Relaxed point defects in Ag2MgSiS4 (I-4)

Each is one defect in a periodic cell, named by the atoms that it adds and removes. Nearby atoms may have rearranged, and its site needn't be the most stable one. Unless it was free, the lattice is the bulk crystal's, which may come from another functional.

Mg in place of one Ag atom (Ag11Mg7S24Si6, charge +1), loosely relaxed in r2SCAN:
48
Lattice="2.8557 -8.5672 -5.3109 2.8557 8.5672 -5.3109 8.5672 -2.8557 5.3109" pbc="T T T"
Ag 5.703 -0.009 -10.603
Ag 5.71 -2.884 -7.977
Mg 8.599 -0.064 -7.972
S 6.947 1.212 -6.618
S 4.485 4.481 -6.612
S 6.959 -4.524 -6.491
S 4.43 -1.209 -6.548
S 10.185 -1.214 -6.507
Si 5.703 -5.751 -5.29
Ag 8.571 -2.867 -5.308
Ag 2.849 -2.827 -5.288
Si 5.675 0.007 -5.323
S 6.899 -7.007 -4.061
S 10.23 -4.441 -4.091
S 6.904 -1.249 -4.128
S 4.507 1.309 -4.116
S 10.217 1.286 -4.096
S 6.909 4.401 -4.109
S 4.524 6.947 -4.107
S 4.478 -4.476 -4.019
S 12.652 -1.225 -4.007
Mg 2.865 -5.712 -2.654
Mg 5.741 -2.82 -2.659
Ag 2.86 0.016 -2.666
Ag 8.562 -0.007 -2.655
Ag 8.587 -5.73 -2.649
Mg 11.401 -2.882 -2.646
Mg 5.691 2.866 -2.633
S 9.878 -7.375 -1.2
S 7.296 -4.048 -1.246
S 4.145 -1.654 -1.233
S 9.844 -1.665 -1.234
S 1.559 1.645 -1.2
S 7.294 1.672 -1.242
S 9.862 4.055 -1.204
Si 8.575 -8.539 0.006
Ag 5.725 -5.715 -0.046
Si 2.894 -2.863 -0.013
Si 8.561 -2.85 -0.005
Ag 5.729 0.021 -0.008
Ag 11.399 0.014 -0.035
Si 8.569 2.852 -0.002
S 9.754 -4.12 1.232
S 7.364 -1.577 1.214
S 9.762 1.567 1.216
Mg 8.544 -5.689 2.639
Ag 5.722 -2.889 2.632
Mg 8.571 -0.013 2.643

Si in place of one S atom (Ag12Mg6S23Si7, charge -2), relaxed in r2SCAN:
48
Lattice="2.8557 -8.5672 -5.3109 2.8557 8.5672 -5.3109 8.5672 -2.8557 5.3109" pbc="T T T"
Ag 5.704 -2.754 -7.938
Ag 5.702 2.784 -7.884
S 7.012 -4.495 -6.579
S 10.166 -1.259 -6.565
Si 7.038 1.302 -6.595
S 4.398 4.551 -6.528
S 4.363 -1.241 -6.439
Si 5.727 -5.685 -5.357
Ag 8.47 -2.744 -5.256
Si 11.386 -0.036 -5.326
Si 5.75 0.064 -5.305
Si 5.682 5.699 -5.275
Ag 2.888 -8.508 -5.229
Ag 2.997 2.816 -5.24
S 6.966 -6.985 -4.206
S 4.49 -4.447 -4.167
S 10.253 -4.381 -4.104
S 12.616 -1.256 -4.11
S 10.255 1.236 -4.056
S 4.524 7.027 -4.105
S 6.785 -1.355 -3.953
S 6.869 4.486 -4.008
S 4.432 1.182 -3.932
Mg 5.761 -8.538 -2.674
Ag 8.538 -5.66 -2.722
Ag 8.547 -0.088 -2.722
Mg 5.701 2.814 -2.706
Mg 5.66 -3.004 -2.611
Mg 11.521 -2.85 -2.622
Ag 2.789 -0.111 -2.554
Mg 11.396 2.832 -2.648
S 9.779 -7.391 -1.279
S 1.567 1.697 -1.261
S 7.337 1.687 -1.258
S 7.323 -4.061 -1.173
S 4.148 -1.73 -1.194
S 9.907 -1.648 -1.199
S 9.877 4.069 -1.207
Ag 5.661 -5.76 -0.146
Ag 11.331 -5.75 -0.089
Ag 5.751 -0.019 -0.095
Si 8.612 -2.842 -0.004
Si 8.576 2.884 -0.004
S 9.731 -4.154 1.249
S 7.413 -1.542 1.2
S 9.778 1.602 1.209
Ag 5.794 -2.859 2.622
Mg 8.575 0.05 2.645

Si in place of one S atom (Ag12Mg6S23Si7, charge -1, atomic moments summing to 0.5 μB), loosely relaxed in r2SCAN:
48
Lattice="2.8557 -8.5672 -5.3109 2.8557 8.5672 -5.3109 8.5672 -2.8557 5.3109" pbc="T T T"
Ag 5.645 0.121 -10.457
Ag 5.71 -2.787 -7.94
S 7.01 -4.506 -6.57
Si 7.117 1.059 -6.635
S 4.399 4.51 -6.565
S 10.26 -1.329 -6.489
S 4.347 -1.243 -6.466
Si 5.729 -5.702 -5.352
Ag 8.464 -2.764 -5.261
Si 5.681 -0.01 -5.267
Si 11.419 -0.018 -5.272
Ag 2.909 2.839 -5.269
Si 5.649 5.703 -5.31
S 6.976 -6.975 -4.177
S 4.51 -4.387 -4.215
S 10.149 1.314 -4.203
S 10.247 -4.395 -4.107
S 4.495 7.016 -4.131
S 4.436 1.224 -3.986
S 6.839 4.509 -4.002
S 6.812 -1.317 -3.95
S 12.661 -1.122 -3.923
Mg 5.927 -8.703 -2.751
Ag 8.58 -5.691 -2.685
Mg 11.48 -2.846 -2.65
Ag 8.629 -0.054 -2.716
Mg 5.701 2.819 -2.676
Mg 11.35 2.796 -2.689
Mg 5.665 -2.961 -2.622
Ag 2.793 -0.077 -2.59
Ag 3.216 -5.614 -2.393
S 9.811 -7.418 -1.258
S 7.353 1.681 -1.27
S 7.302 -4.074 -1.204
S 4.126 -1.716 -1.208
S 9.875 -1.676 -1.207
S 1.563 1.657 -1.218
S 9.919 4.049 -1.164
Ag 5.339 -5.555 -0.352
Ag 11.277 -5.71 -0.074
Ag 5.748 0.003 -0.104
Si 8.571 -2.856 -0.004
Si 8.582 2.87 0.007
S 7.378 -1.547 1.188
S 9.766 1.584 1.236
S 9.703 -4.145 1.262
Ag 5.845 -2.925 2.634
Mg 8.581 0.001 2.655

Si in place of one Ag atom (Ag11Mg6S24Si7, charge +3), loosely relaxed in r2SCAN:
48
Lattice="2.8557 -8.5672 -5.3109 2.8557 8.5672 -5.3109 8.5672 -2.8557 5.3109" pbc="T T T"
Ag 5.698 -2.952 -7.953
Mg 8.628 -0.184 -7.992
S 6.795 1.387 -6.758
S 4.637 4.281 -6.735
S 4.418 -1.211 -6.558
S 10.283 -1.231 -6.438
S 6.832 -4.5 -6.304
Si 5.532 0.075 -5.308
Ag 2.88 8.476 -5.267
Si 5.651 -5.902 -5.244
Ag 8.59 -2.855 -5.248
S 6.894 -1.134 -4.231
S 10.28 -4.404 -4.101
S 10.186 1.301 -4.115
S 4.431 1.385 -4.089
S 6.969 4.313 -4.077
S 4.543 6.789 -4.132
S 6.89 -7.064 -4.001
S 4.29 -4.615 -3.869
S 12.829 -1.084 -3.889
Si 2.854 -5.718 -2.664
Ag 8.63 -5.713 -2.7
Mg 5.778 -2.738 -2.681
Ag 2.843 0 -2.665
Mg 11.398 -2.865 -2.612
Ag 8.488 0.029 -2.642
Mg 5.603 2.933 -2.532
S 7.31 -4.032 -1.324
S 9.808 -1.635 -1.288
S 9.938 -7.326 -1.229
S 4.163 -1.65 -1.235
S 1.503 1.572 -1.175
S 7.277 1.727 -1.246
S 9.926 4.041 -1.192
Ag 5.782 -5.673 -0.103
Ag 11.327 0.004 -0.057
Si 8.603 -8.407 -0.029
Ag 11.394 -5.63 0.02
Si 3.044 -2.924 0.012
Si 8.547 -2.834 -0.045
Ag 5.776 0.052 -0.013
Si 8.592 2.86 -0.007
S 9.745 -4.095 1.209
S 7.341 -1.584 1.186
S 9.775 1.555 1.201
Mg 8.547 -5.687 2.578
Ag 5.772 -2.925 2.636
Mg 8.579 -0.043 2.602

Si in place of one Ag atom (Ag11Mg6S24Si7, charge +2, atomic moments summing to 0.6 μB), loosely relaxed in r2SCAN:
48
Lattice="2.8557 -8.5672 -5.3109 2.8557 8.5672 -5.3109 8.5672 -2.8557 5.3109" pbc="T T T"
Ag 5.715 -0.032 -10.577
Ag 5.687 -2.933 -7.952
Mg 8.605 -0.138 -7.983
S 4.538 4.421 -6.686
S 6.94 1.21 -6.618
S 4.432 -1.213 -6.546
S 10.233 -1.234 -6.491
S 6.914 -4.511 -6.404
Si 5.674 -5.811 -5.277
Ag 8.591 -2.85 -5.268
Si 5.631 0.007 -5.29
S 10.274 -4.414 -4.095
S 6.889 -1.244 -4.132
S 4.484 1.332 -4.102
S 10.187 1.287 -4.114
S 6.925 4.365 -4.101
S 4.508 6.868 -4.117
S 6.869 -7.021 -4.022
S 4.38 -4.505 -3.985
S 12.722 -1.126 -3.966
Ag 8.617 -5.718 -2.7
Ag 2.854 0.018 -2.664
Si 2.879 -5.71 -2.643
Mg 11.418 -2.864 -2.623
Mg 5.738 -2.806 -2.633
Ag 8.523 0.005 -2.647
Mg 5.652 2.892 -2.59
S 7.311 -4.055 -1.278
S 9.832 -1.652 -1.259
S 9.897 -7.347 -1.231
S 4.148 -1.637 -1.22
S 1.526 1.62 -1.192
S 7.292 1.701 -1.242
S 9.904 4.055 -1.195
Ag 5.743 -5.696 -0.083
Ag 11.389 0.007 -0.062
Si 8.576 -8.471 -0.029
Ag 11.384 -5.641 0.002
Si 2.954 -2.881 -0.002
Si 8.554 -2.842 -0.026
Ag 5.744 0.062 0.009
Si 8.59 2.858 -0.006
S 9.751 -4.099 1.225
S 7.347 -1.578 1.191
S 9.779 1.551 1.195
Mg 8.527 -5.683 2.585
Ag 5.757 -2.924 2.621
Mg 8.57 -0.024 2.612

Si in place of one Mg atom (Ag12Mg5S24Si7, charge +2), relaxed in r2SCAN:
48
Lattice="2.8557 -8.5672 -5.3109 2.8557 8.5672 -5.3109 8.5672 -2.8557 5.3109" pbc="T T T"
Ag 5.536 -2.788 -8
S 10.154 -1.163 -6.567
S 7.025 1.285 -6.524
S 4.419 4.398 -6.506
S 4.419 -1.072 -6.426
Si 5.759 -5.831 -5.397
Ag 8.549 -2.803 -5.408
Si 5.828 0.052 -5.294
Si 5.592 5.636 -5.26
S 4.66 -4.413 -4.27
S 6.976 -7.023 -4.153
S 10.153 -4.35 -4.12
S 6.923 -1.295 -4.083
S 12.637 -1.263 -4.089
S 4.474 6.966 -4.055
S 10.234 1.255 -4.047
S 4.636 1.388 -3.885
S 6.79 4.273 -3.891
Ag 2.949 -5.631 -2.805
Mg 5.721 -8.538 -2.67
Ag 8.574 -5.713 -2.652
Mg 5.749 -2.928 -2.653
Ag 8.578 -0.061 -2.661
Si 5.711 2.844 -2.652
Mg 11.457 2.822 -2.651
Mg 11.414 -2.8 -2.65
Ag 2.937 -0.128 -2.552
Ag 8.582 5.711 -2.636
S 4.25 3.952 -1.464
S 7.147 1.781 -1.4
S 1.6 1.62 -1.311
S 9.844 -7.355 -1.212
S 7.315 -4.074 -1.19
S 9.853 -1.639 -1.164
S 9.859 4.057 -1.249
S 4.154 -1.859 -1.112
Ag 11.415 -11.395 0.004
Si 8.571 -8.558 0.005
Ag 5.789 -5.709 0.037
Ag 11.398 -5.708 -0.014
Si 8.578 -2.862 0.041
Ag 5.718 -0.055 -0.047
Ag 11.369 0.008 0.048
Si 8.514 2.995 -0.023
S 7.332 -1.582 1.212
S 9.602 1.601 1.158
S 9.791 -4.12 1.273
Mg 8.503 -0.007 2.658
